Relaxed structures: C2/m In2Ge2O7(110) on P42/mnm TiO2(100)

2 cells of In2Ge2O7(110) on 4 of TiO2(100), with [1-10] along [01-1]; the film is strained by +2.2% and −2.0% in the plane and −0.1% along its normal. The learned potential PET-MAD placed the film on the substrate, for up to three pairs of terminations. DFT then relaxed up to 6 Å on each side of the interface, with the rest of the substrate held and the rest of the film rigid, and the same atoms of each slab alone.

The interface (16 Ge, 16 In, 120 O and 32 Ti atoms), relaxed in r2SCAN+rVV10:
184
Lattice="2.9574 4.5875 0 -8.8722 4.5875 0 0 0 53.76" pbc="T T F"
O -2.959 1.715 7.3
O -0.002 1.715 7.3
O -5.917 6.302 7.3
O -2.959 6.302 7.3
Ti -1.482 2.211 8.275
Ti -7.397 6.798 8.275
Ti -4.44 6.799 8.275
Ti -1.482 6.798 8.275
O -5.912 3.413 9.057
O -2.955 3.413 9.057
O 0.003 3.413 9.057
O -5.912 8 9.057
O -1.478 1.005 9.644
O -7.393 5.592 9.644
O -4.435 5.592 9.644
O -1.478 5.592 9.644
Ti -5.925 4.555 10.517
Ti -2.967 4.555 10.517
Ti -0.01 4.555 10.517
Ti -5.925 9.142 10.517
O -4.437 3.74 11.412
O -1.479 3.74 11.412
O 1.478 3.74 11.412
O -4.437 8.327 11.412
O 0.001 1.45 11.926
O -5.914 6.037 11.926
O -2.957 6.037 11.926
O 0 6.037 11.926
Ti -4.436 2.294 12.83
Ti -1.479 2.294 12.83
Ti 1.479 2.294 12.83
Ti -4.436 6.881 12.83
O -5.915 3.192 13.729
O -2.957 3.192 13.729
O 0 3.192 13.729
O -5.915 7.779 13.729
O -1.479 0.898 14.226
O -7.394 5.485 14.226
O -4.436 5.485 14.226
O -1.479 5.485 14.226
Ti 0 0 15.124
Ti -5.915 4.588 15.124
Ti -2.957 4.588 15.124
Ti 0 4.588 15.124
O -4.436 3.69 16.022
O -1.479 3.69 16.022
O 1.479 3.689 16.022
O -4.436 8.277 16.022
O 0 1.396 16.52
O -5.915 5.983 16.52
O -2.957 5.983 16.52
O 0 5.983 16.52
Ti -4.436 2.294 17.418
Ti -1.479 2.294 17.418
Ti 1.479 2.294 17.418
Ti -4.436 6.881 17.418
O -5.915 3.192 18.316
O -2.957 3.192 18.316
O 0 3.192 18.316
O -5.915 7.779 18.316
O -1.479 0.898 18.814
O -7.394 5.485 18.814
O -4.436 5.485 18.814
O -1.479 5.485 18.814
Ti 0 0 19.712
Ti -5.915 4.588 19.712
Ti -2.957 4.588 19.712
Ti 0 4.588 19.712
O -4.439 3.713 20.581
O -1.467 3.711 20.614
O 1.469 3.697 20.613
O -4.433 8.304 20.608
O -3 6.018 21.119
O 0.028 6.018 21.071
O 0.016 1.38 21.161
O -5.924 6.002 21.155
Ti -1.525 6.854 21.934
Ti -1.47 2.186 22.005
Ti -7.329 6.856 22.054
Ti -4.46 7.013 22.098
O -2.937 3.265 22.814
O -5.866 3.249 22.92
O -5.968 7.904 22.852
O -0.034 3.193 22.951
O -1.377 5.593 23.285
O -4.495 5.64 23.421
O -1.542 0.988 23.508
O -7.329 5.645 23.624
Ti -2.956 4.635 23.967
Ti 0.029 4.477 24.236
Ti -5.896 4.54 24.43
Ti -8.814 4.597 24.505
O -4.515 8.157 25
O -4.173 4.008 25.188
O 1.425 3.695 25.346
O -1.478 4.32 25.282
O -0.101 1.183 26.02
O -6.067 5.179 26.28
O -2.852 6.658 26.651
O -2.661 2.475 26.839
In -7.227 6.852 26.926
In -2.727 4.598 27.002
Ge -1.307 1.592 27.322
Ge -5.847 3.652 27.322
O -4.445 4.21 28.217
O -0.003 2.29 28.282
O -7.244 3.854 28.35
O 1.022 4.893 28.346
O -6.309 6.721 28.847
O -1.787 4.486 28.873
Ge -0.278 5.015 29.593
Ge -4.926 7.448 29.67
In 0.829 1.715 30.121
In -3.563 4.037 30.1
O -3.857 6.258 30.431
O -3.605 1.936 30.459
O 0.461 3.836 30.675
O -8.178 4.258 30.713
O -2.037 4.371 31.546
O -6.473 6.665 31.546
O -0.776 1.652 31.578
O -5.212 3.946 31.578
In 2.034 4.176 32.105
In -2.402 6.469 32.105
Ge -1.159 3.139 32.447
Ge -5.595 5.433 32.447
O 0.229 3.779 33.31
O -4.207 6.073 33.31
O -2.261 2.705 33.706
O -6.697 4.999 33.706
O -1.77 6.185 34.104
O -6.206 8.479 34.104
Ge -3.346 2.244 34.972
Ge -7.782 4.538 34.972
In 0.861 3.502 35.309
In -3.575 5.796 35.309
O 0.716 1.44 35.843
O -3.72 3.733 35.843
O 0.508 5.603 35.858
O -3.928 7.896 35.858
O -0.747 3.407 36.824
O 2.428 3.833 36.791
O -5.183 5.701 36.824
O -2.008 6.127 36.791
In -0.895 1.344 37.351
In -5.331 3.637 37.351
Ge -1.13 4.894 37.692
Ge -5.566 7.188 37.692
O 0.258 5.535 38.555
O -4.178 7.829 38.555
O -2.232 4.461 38.952
O -6.668 6.755 38.952
O -0.262 1.059 39.35
O -4.698 3.353 39.35
Ge -3.317 3.999 40.218
Ge -7.753 6.293 40.218
In 0.89 5.258 40.555
In -3.546 7.551 40.555
O -2.42 2.771 41.104
O 0.745 3.195 41.088
O -6.856 5.064 41.104
O -3.691 5.489 41.088
O -0.756 5.164 41.962
O -5.192 7.457 41.962
O -0.606 0.967 42.157
O -5.042 3.26 42.157
In -0.867 3.127 42.605
In -5.303 5.421 42.605
Ge -1.125 6.591 42.926
Ge -5.561 8.884 42.926
O -2.696 2.726 43.712
O -7.132 5.02 43.712
O -1.965 5.818 44.241
O -6.402 8.111 44.241
O -0.274 3.108 44.676
O -4.71 5.402 44.676
Ge 1.252 3.536 45.499
Ge -3.184 5.83 45.499
In -2.08 2.579 45.694
In -6.516 4.873 45.694
O 1.105 5.151 46.193
O -3.331 7.444 46.193
O -2.784 4.397 46.458
O -7.221 6.691 46.458

The strained slab of C2/m In2Ge2O7(110) alone (16 Ge, 16 In and 56 O atoms), relaxed in r2SCAN+rVV10:
88
Lattice="2.9574 4.5875 0 -8.8722 4.5875 0 0 0 33.6" pbc="T T F"
O -1.68 2.755 6.681
O -6.116 5.049 6.681
O 1.808 4.29 6.958
O -2.628 6.583 6.957
In -2.384 4.569 7.437
In -6.82 6.863 7.436
Ge -1.28 1.323 7.642
Ge -5.716 3.616 7.641
O 0.255 1.737 8.457
O -4.182 4.031 8.457
O -2.477 1.361 8.918
O -6.913 3.655 8.918
O -1.757 4.434 9.41
O -6.193 6.728 9.409
Ge -0.372 5.149 10.209
Ge -4.808 7.443 10.209
In 0.849 1.724 10.524
In -3.587 4.017 10.523
O 0.589 3.885 10.968
O -3.848 6.179 10.968
O -3.701 1.987 11.177
O -8.137 4.28 11.177
O -0.771 1.661 12.047
O -5.207 3.954 12.047
O -2.032 4.38 12.015
O -6.468 6.674 12.015
In 2.039 4.184 12.574
In -2.398 6.478 12.574
Ge -1.154 3.148 12.916
Ge -5.59 5.441 12.916
O 0.234 3.788 13.778
O -4.202 6.082 13.778
O -2.256 2.714 14.175
O -6.692 5.008 14.175
O -1.765 6.194 14.573
O -6.201 8.488 14.573
Ge -3.341 2.253 15.441
Ge -7.777 4.546 15.441
In 0.866 3.511 15.778
In -3.57 5.805 15.778
O 0.721 1.448 16.311
O -3.715 3.742 16.311
O 0.513 5.611 16.327
O -3.923 7.905 16.327
O -0.742 3.416 17.293
O 2.433 3.842 17.26
O -5.178 5.71 17.293
O -2.003 6.135 17.26
In -0.89 1.353 17.82
In -5.326 3.646 17.82
Ge -1.125 4.903 18.161
Ge -5.561 7.197 18.161
O 0.263 5.544 19.024
O -4.173 7.838 19.024
O -2.227 4.47 19.421
O -6.663 6.763 19.421
O -0.257 1.068 19.819
O -4.693 3.362 19.819
Ge -3.312 4.008 20.687
Ge -7.748 6.302 20.687
In 0.895 5.266 21.024
In -3.541 7.56 21.024
O -2.415 2.779 21.573
O 0.75 3.204 21.557
O -6.851 5.073 21.573
O -3.686 5.498 21.557
O -0.751 5.173 22.43
O -5.187 7.466 22.43
O -0.601 0.976 22.626
O -5.037 3.269 22.626
In -0.862 3.136 23.074
In -5.298 5.43 23.074
Ge -1.119 6.599 23.395
Ge -5.556 8.893 23.395
O -2.691 2.735 24.18
O -7.127 5.029 24.18
O -1.961 5.827 24.71
O -6.397 8.12 24.71
O -0.269 3.117 25.145
O -4.705 5.41 25.145
Ge 1.257 3.545 25.968
Ge -3.179 5.839 25.968
In -2.075 2.588 26.163
In -6.511 4.881 26.163
O 1.11 5.16 26.662
O -3.326 7.453 26.662
O -2.779 4.406 26.927
O -7.215 6.7 26.927
